Relaxed structures from a DFT study of the MnP-type NiSi(010) / 7 atomic planes of N-terminated rock-salt TiN(111) / bcc Mo(110) junction

They can include metastable forms and reference structures, such as a clean host or a free molecule. Learned potentials proposed many of the starting structures, and made any amorphous part.

One of the parted halves (N76Ni70Si70Ti57), relaxed in r2SCAN with the first 60 atoms held:
273
Lattice="7.7317 0 0 -2.1425 18.5441 0 0 0 43" pbc="T T F"
Si 1.623 0.148 6.5
Si 6.17 0.769 6.5
Ni 2.67 2.242 6.5
Ni 0.392 3.653 6.5
Si 5.834 3.857 6.5
Si 2.649 4.478 6.5
Ni 6.88 5.951 6.5
Ni 4.602 7.362 6.5
Si 2.312 7.565 6.5
Si -0.872 8.186 6.5
Ni 3.359 9.66 6.5
Ni 1.081 11.071 6.5
Si -1.209 11.274 6.5
Si 3.338 11.895 6.5
Ni -0.162 13.368 6.5
Ni 5.292 14.78 6.5
Si 3.002 14.983 6.5
Si -0.183 15.604 6.5
Ni 4.048 17.077 6.5
Ni 1.771 18.489 6.5
Ni 0.004 0.009 8.166
Si 4.235 1.482 8.166
Si 1.051 2.103 8.166
Ni 6.493 2.306 8.166
Ni 4.215 3.718 8.166
Si 0.714 5.191 8.166
Si 5.261 5.812 8.166
Ni 2.971 6.015 8.166
Ni 0.694 7.426 8.166
Si 4.925 8.899 8.166
Si 1.74 9.52 8.166
Ni -0.55 9.724 8.166
Ni 4.904 11.135 8.166
Si 1.404 12.608 8.166
Si 5.951 13.229 8.166
Ni 3.661 13.432 8.166
Ni 1.383 14.844 8.166
Si 5.614 16.317 8.166
Si 2.43 16.938 8.166
Ni 0.139 17.141 8.166
Si 1.623 0.148 9.831
Si 6.17 0.769 9.831
Ni 2.67 2.242 9.831
Ni 0.392 3.653 9.831
Si 5.834 3.857 9.831
Si 2.649 4.478 9.831
Ni 6.88 5.951 9.831
Ni 4.602 7.362 9.831
Si 2.312 7.565 9.831
Si -0.872 8.186 9.831
Ni 3.359 9.66 9.831
Ni 1.081 11.071 9.831
Si -1.209 11.274 9.831
Si 3.338 11.895 9.831
Ni -0.162 13.368 9.831
Ni 5.292 14.78 9.831
Si 3.002 14.983 9.831
Si -0.183 15.604 9.831
Ni 4.048 17.077 9.831
Ni 1.771 18.489 9.831
Ni 7.707 0.027 11.513
Si 4.224 1.474 11.515
Si 1.063 2.092 11.501
Ni 6.476 2.31 11.488
Ni 4.222 3.711 11.497
Si 0.755 5.22 11.45
Si 5.277 5.788 11.472
Ni 2.986 6.015 11.479
Ni 0.714 7.439 11.493
Si 4.965 8.914 11.471
Si 1.766 9.514 11.5
Ni -0.529 9.725 11.477
Ni 4.911 11.139 11.496
Si 1.408 12.608 11.498
Si 5.927 13.234 11.502
Ni 3.635 13.441 11.504
Ni 1.364 14.852 11.497
Si 5.557 16.325 11.511
Si 2.406 16.954 11.507
Ni 0.113 17.139 11.497
Si 1.625 0.145 13.116
Ni 0.398 3.682 13.067
Ni 6.935 5.951 13.104
Ni 4.649 7.345 13.075
Ni 3.416 9.639 13.142
Ni 1.096 11.048 13.143
Ni -0.181 13.358 13.132
Si -0.288 15.586 13.121
Si 6.136 0.819 13.215
Ni 2.684 2.255 13.18
Si 5.858 3.881 13.155
Si 2.698 4.495 13.168
Si 2.368 7.543 13.162
Si -0.82 8.177 13.159
Si -1.176 11.228 13.165
Si 3.359 11.878 13.17
Ni 5.212 14.786 13.173
Si 2.924 15.037 13.193
Ni 3.972 17.11 13.2
Ni 1.767 18.485 13.196
Ni -0.001 0.071 14.701
Si 0.913 2.292 14.777
Ni 4.267 3.762 14.805
Si 0.796 5.162 14.798
Si 5.325 5.919 14.8
Ni 2.993 6.012 14.843
Ni 0.813 7.398 14.841
Si 5.008 8.778 14.836
Si 1.818 9.513 14.795
Ni 5.006 11.05 14.822
Si 1.387 12.653 14.79
Si 5.888 13.161 14.79
Ni 3.589 13.433 14.801
Ni 1.258 14.911 14.822
Ni -0.026 17.07 14.773
Si 4.364 1.482 14.946
Ni -0.482 9.587 14.901
Si 5.358 16.366 14.885
Ni 6.422 2.328 14.985
Si 2.336 17.06 15.048
Ni 2.332 0.764 15.278
Si 2.636 3.616 16.318
Ni 3.481 9.613 16.288
Ni -0.257 13.272 16.347
Ni 5.114 14.695 16.31
Si -0.439 15.512 16.332
Ni 0.368 3.666 16.401
Si 5.778 4.149 16.409
Ni -0.633 5.969 16.362
Ni 1.334 11.134 16.362
Ni 4.602 7.283 16.491
Si -1.048 11.071 16.452
Si 3.637 11.897 16.471
Si 2.725 14.745 16.493
Si 2.305 7.644 16.665
Si -0.358 8.21 16.699
Ni 4.154 0.122 16.778
Ni 3.81 16.738 16.79
Si -0.765 18.122 17.002
Si 6.716 1.457 17.066
N 5.31 18.449 17.702
N -0.376 16.503 17.821
N 3.209 6.634 17.919
N 6.101 7.606 17.861
N 1.03 8.382 17.872
N 5.212 1.539 18.004
N 2.83 3.563 18.03
N 0.456 5.539 18.038
N 2.343 0.598 18.071
N 0.001 2.552 18.06
N 5.473 4.482 18.078
N 6.462 10.513 18.089
N 4.192 12.366 18.062
N 2.08 14.362 18.065
N 4.77 15.344 18.108
N 2.506 17.274 18.14
N 3.736 9.5 18.162
N 1.508 11.427 18.215
N -0.733 13.407 18.194
Ti 3.447 1.944 19.111
Ti 1.065 3.964 19.05
Ti 3.829 4.974 19.07
Ti 6.602 5.903 19.115
Ti 4.363 7.912 19.114
Ti 2.079 9.828 19.128
Ti -0.157 11.799 19.149
Ti 5.321 13.737 19.099
Ti 1.563 6.819 19.183
Ti 4.807 10.774 19.187
Ti 2.557 12.737 19.217
Ti 0.378 14.648 19.204
Ti 3.109 15.688 19.211
Ti 0.901 17.58 19.197
Ti 5.696 0.011 19.259
Ti 0.727 1.032 19.306
Ti 6.102 2.987 19.284
Ti -0.665 8.833 19.255
Ti 5.804 16.58 19.276
N 4.033 0.362 20.437
N 1.76 2.321 20.416
N 4.452 3.287 20.41
N 7.197 4.257 20.417
N 2.2 5.22 20.365
N 4.918 6.228 20.363
N -0.064 7.193 20.41
N 2.67 8.168 20.413
N 5.418 9.162 20.434
N -1.339 15.018 20.449
N 6.767 1.326 20.484
N 0.418 10.13 20.453
N 3.164 11.1 20.462
N 5.897 12.086 20.465
N 0.915 13.078 20.467
N 3.663 14.026 20.476
N 1.403 15.966 20.467
N 4.165 16.946 20.485
N -0.836 17.924 20.464
Ti 2.81 3.602 21.61
Ti 0.512 5.574 21.613
Ti 6.009 7.505 21.619
Ti 2.365 0.665 21.697
Ti 5.093 1.637 21.711
Ti 0.1 2.633 21.714
Ti 5.527 4.59 21.66
Ti 3.272 6.536 21.655
Ti 1.019 8.479 21.688
Ti 3.766 9.454 21.665
Ti 6.504 10.438 21.706
Ti 1.486 11.422 21.687
Ti 4.241 12.408 21.741
Ti -0.746 13.415 21.672
Ti 1.989 14.383 21.738
Ti 4.736 15.339 21.713
Ti -0.272 16.344 21.711
Ti 2.487 17.282 21.678
Ti 5.199 18.254 21.723
N 0.696 1.03 22.836
N 3.421 2.005 22.808
N 6.144 2.984 22.81
N 1.148 3.952 22.795
N 3.872 4.935 22.778
N 6.601 5.893 22.791
N 1.619 6.872 22.786
N 4.338 7.837 22.787
N -0.645 8.821 22.796
N 2.088 9.795 22.805
N 4.825 10.779 22.821
N -0.172 11.753 22.831
N 2.58 12.729 22.835
N 5.311 13.693 22.845
N 0.329 14.684 22.841
N 5.689 0.052 22.862
N 3.071 15.648 22.866
N -1.92 16.632 22.856
N 0.811 17.609 22.861
Ti 4.493 3.244 24.346
Ti 7.222 4.223 24.334
Ti 2.223 5.195 24.314
Ti 4.957 6.168 24.323
Ti -0.041 7.142 24.327
Ti 2.698 8.114 24.339
Ti 5.434 9.093 24.345
Ti 4.029 0.313 24.38
Ti 6.76 1.291 24.392
Ti 1.761 2.272 24.355
Ti 0.442 10.07 24.359
Ti 3.181 11.046 24.368
Ti 5.92 12.024 24.373
Ti 0.924 12.999 24.376
Ti 3.663 13.978 24.398
Ti -1.329 14.955 24.389
Ti 1.41 15.933 24.392
Ti 4.145 16.907 24.396
Ti -0.844 17.884 24.398
N 0.095 2.637 25.14
N 2.825 3.611 25.119
N 5.554 4.58 25.12
N 0.56 5.553 25.11
N 3.29 6.519 25.114
N 6.025 7.494 25.115
N 1.029 8.464 25.124
N 3.768 9.439 25.131
N 6.502 10.413 25.141
N 1.508 11.393 25.147
N 2.361 0.682 25.159
N 5.088 1.659 25.155
N 4.247 12.365 25.163
N -0.745 13.349 25.161
N 1.99 14.323 25.172
N 4.737 15.303 25.177
N -0.259 16.28 25.177
N 2.478 17.262 25.176
N 5.216 18.24 25.175

One of the parted halves (Mo100), relaxed in r2SCAN with the first 40 atoms held:
100
Lattice="7.7317 0 0 -2.1425 18.5441 0 0 0 43" pbc="T T F"
Mo 2.906 0.606 33.352
Mo 5.505 1.533 33.352
Mo 0.373 2.461 33.352
Mo 2.972 3.388 33.352
Mo 5.571 4.315 33.352
Mo 0.438 5.242 33.352
Mo 3.037 6.169 33.352
Mo 5.636 7.097 33.352
Mo 0.503 8.024 33.352
Mo 3.102 8.951 33.352
Mo 5.701 9.878 33.352
Mo 0.568 10.805 33.352
Mo 3.167 11.733 33.352
Mo 5.766 12.66 33.352
Mo 0.634 13.587 33.352
Mo 3.232 14.514 33.352
Mo 5.831 15.441 33.352
Mo 0.699 16.369 33.352
Mo 3.298 17.296 33.352
Mo -1.835 18.223 33.352
Mo 6.772 0.606 35.556
Mo 1.64 1.533 35.556
Mo 4.239 2.461 35.556
Mo 6.838 3.388 35.556
Mo 1.705 4.315 35.556
Mo 4.304 5.242 35.556
Mo 6.903 6.169 35.556
Mo 1.77 7.097 35.556
Mo 4.369 8.024 35.556
Mo -0.764 8.951 35.556
Mo 1.835 9.878 35.556
Mo 4.434 10.805 35.556
Mo -0.699 11.733 35.556
Mo 1.9 12.66 35.556
Mo 4.499 13.587 35.556
Mo -0.633 14.514 35.556
Mo 1.966 15.441 35.556
Mo 4.565 16.369 35.556
Mo -0.568 17.296 35.556
Mo 2.031 18.223 35.556
Mo 6.771 0.604 26.839
Mo 1.64 1.533 26.84
Mo 4.24 2.461 26.839
Mo 6.838 3.388 26.839
Mo 1.705 4.315 26.838
Mo 4.303 5.24 26.838
Mo 6.902 6.168 26.839
Mo 1.769 7.095 26.839
Mo 4.369 8.022 26.839
Mo -0.764 8.951 26.839
Mo 1.835 9.879 26.839
Mo 4.434 10.804 26.837
Mo -0.7 11.73 26.839
Mo 1.899 12.658 26.839
Mo 4.498 13.586 26.839
Mo -0.633 14.514 26.839
Mo 1.966 15.443 26.839
Mo 4.565 16.368 26.838
Mo -0.568 17.296 26.839
Mo 2.029 18.221 26.838
Mo 2.906 0.606 28.922
Mo 5.505 1.533 28.921
Mo 0.373 2.46 28.921
Mo 2.972 3.387 28.921
Mo 5.57 4.315 28.922
Mo 0.438 5.242 28.922
Mo 3.036 6.169 28.921
Mo 5.635 7.096 28.921
Mo 0.503 8.023 28.921
Mo 3.102 8.951 28.921
Mo 5.701 9.878 28.921
Mo 0.568 10.805 28.922
Mo 3.167 11.732 28.921
Mo 5.765 12.659 28.921
Mo 0.633 13.587 28.921
Mo 3.232 14.514 28.921
Mo 5.831 15.441 28.921
Mo 0.699 16.369 28.922
Mo 3.297 17.295 28.922
Mo -1.836 18.222 28.921
Mo 6.773 0.606 31.146
Mo 1.639 1.533 31.146
Mo 4.239 2.46 31.146
Mo 6.837 3.387 31.146
Mo 1.705 4.314 31.146
Mo 4.303 5.242 31.146
Mo 6.903 6.169 31.146
Mo 1.77 7.097 31.146
Mo 4.369 8.023 31.146
Mo -0.764 8.951 31.146
Mo 1.835 9.878 31.146
Mo 4.433 10.805 31.146
Mo -0.699 11.732 31.146
Mo 1.9 12.66 31.145
Mo 4.499 13.587 31.146
Mo -0.634 14.514 31.146
Mo 1.965 15.441 31.146
Mo 4.564 16.369 31.146
Mo -0.568 17.295 31.146
Mo 2.03 18.223 31.146
